Relaxed structures: Im-3m Cs(100) on Pm-3m NdCd(100)

2 cells of Cs(100) on 5 of NdCd(100), with [011] along [012]; the film is strained by −1.9% and −1.9% in the plane and +0.3% along its normal. The learned potential PET-MAD placed the film on the substrate, for up to three pairs of terminations. DFT then relaxed up to 6 Å on each side of the interface, with the rest of the substrate held and the rest of the film rigid, and the same atoms of each slab alone.

The interface (Cd20Cs8Nd20), relaxed in r2SCAN+rVV10:
48
Lattice="3.8227 7.6454 0 -7.6454 3.8227 0 0 0 38.4" pbc="T T F"
Nd -3.824 3.816 7.07
Nd -0.001 3.816 7.07
Nd -3.824 7.638 7.07
Nd -0.001 7.638 7.07
Nd -3.824 11.461 7.07
Cd -1.911 1.907 8.906
Cd -5.733 5.729 8.906
Cd -1.911 5.729 8.906
Cd 1.912 5.729 8.906
Cd -1.911 9.552 8.906
Nd -0.001 0 10.989
Nd -3.824 3.823 10.989
Nd -0.001 3.823 10.989
Nd -3.824 7.646 10.989
Nd -0.001 7.646 10.989
Cd -1.911 1.911 12.994
Cd -5.734 5.734 12.994
Cd -1.911 5.734 12.994
Cd 1.911 5.734 12.994
Cd -1.911 9.557 12.994
Nd 0 0 14.906
Nd -3.823 3.823 14.906
Nd 0 3.823 14.906
Nd -3.823 7.645 14.906
Nd 0 7.645 14.906
Cd -1.934 1.915 16.829
Cd -5.732 5.736 16.797
Cd -1.885 5.734 16.828
Cd 1.916 5.753 16.828
Cd -1.909 9.536 16.832
Nd -0.008 0.033 18.703
Nd -3.862 3.835 18.699
Nd 0.048 3.822 18.693
Nd -3.806 7.606 18.709
Nd 0.008 7.647 18.808
Cd -1.876 2.033 20.506
Cd -1.911 5.608 20.518
Cd 2.004 5.687 20.522
Cd -2.001 9.599 20.503
Cd -5.734 5.749 20.629
Cs -3.941 3.255 23.393
Cs -3.192 7.532 23.386
Cs 3.351 7.797 23.358
Cs 0.157 4.415 23.505
Cs -4.666 6.069 27.9
Cs 1.068 7.98 27.9
Cs -0.809 4.159 31.096
Cs -2.72 9.893 31.096

The strained slab of Im-3m Cs(100) alone (Cs8), relaxed in r2SCAN+rVV10:
8
Lattice="3.8227 7.6454 0 -7.6454 3.8227 0 0 0 23.04" pbc="T T F"
Cs -4.113 6.24 6.775
Cs 1.62 8.148 6.775
Cs -0.334 4.323 9.989
Cs -2.238 10.072 9.991
Cs -4.16 6.229 13.069
Cs 1.574 8.14 13.069
Cs -0.303 4.319 16.265
Cs -2.215 10.053 16.265

The interface (Cd20Cs8Nd20), relaxed in r2SCAN+rVV10:
48
Lattice="3.8227 7.6454 0 -7.6454 3.8227 0 0 0 40.32" pbc="T T F"
Cd -1.906 1.904 7.212
Cd -5.729 5.727 7.212
Cd -1.906 5.727 7.212
Cd 1.917 5.727 7.212
Cd -1.906 9.55 7.212
Nd -3.82 3.816 9.121
Nd 0.003 3.816 9.121
Nd -3.82 7.639 9.121
Nd 0.003 7.639 9.121
Nd -3.82 11.461 9.121
Cd -1.905 1.912 11.148
Cd -5.728 5.735 11.148
Cd -1.905 5.735 11.148
Cd 1.918 5.735 11.148
Cd -1.905 9.557 11.148
Nd 0 0 13.173
Nd -3.823 3.823 13.173
Nd 0 3.823 13.173
Nd -3.823 7.645 13.173
Nd 0 7.645 13.173
Cd -1.911 1.911 15.085
Cd -5.734 5.734 15.085
Cd -1.911 5.734 15.085
Cd 1.911 5.734 15.085
Cd -1.911 9.557 15.085
Nd -0.01 0.031 16.964
Nd -3.854 3.815 16.955
Nd 0.023 3.822 16.955
Nd -3.818 7.619 16.962
Nd 0.018 7.658 16.982
Cd -1.964 5.648 18.808
Cd -1.97 9.647 18.837
Cd -1.821 1.968 18.905
Cd 1.972 5.666 18.863
Cd -5.776 5.762 19.056
Nd -0.045 7.609 20.43
Nd -3.814 3.767 20.658
Nd 3.758 7.617 20.741
Nd -3.691 7.665 20.654
Nd -0.033 3.944 20.756
Cs -5.376 6.071 24.168
Cs 0.451 8.395 24.227
Cs -1.406 4.475 26.447
Cs -3.51 9.996 26.445
Cs -5.313 6.292 29.789
Cs 0.421 8.203 29.789
Cs -1.456 4.383 32.985
Cs -3.367 10.117 32.985
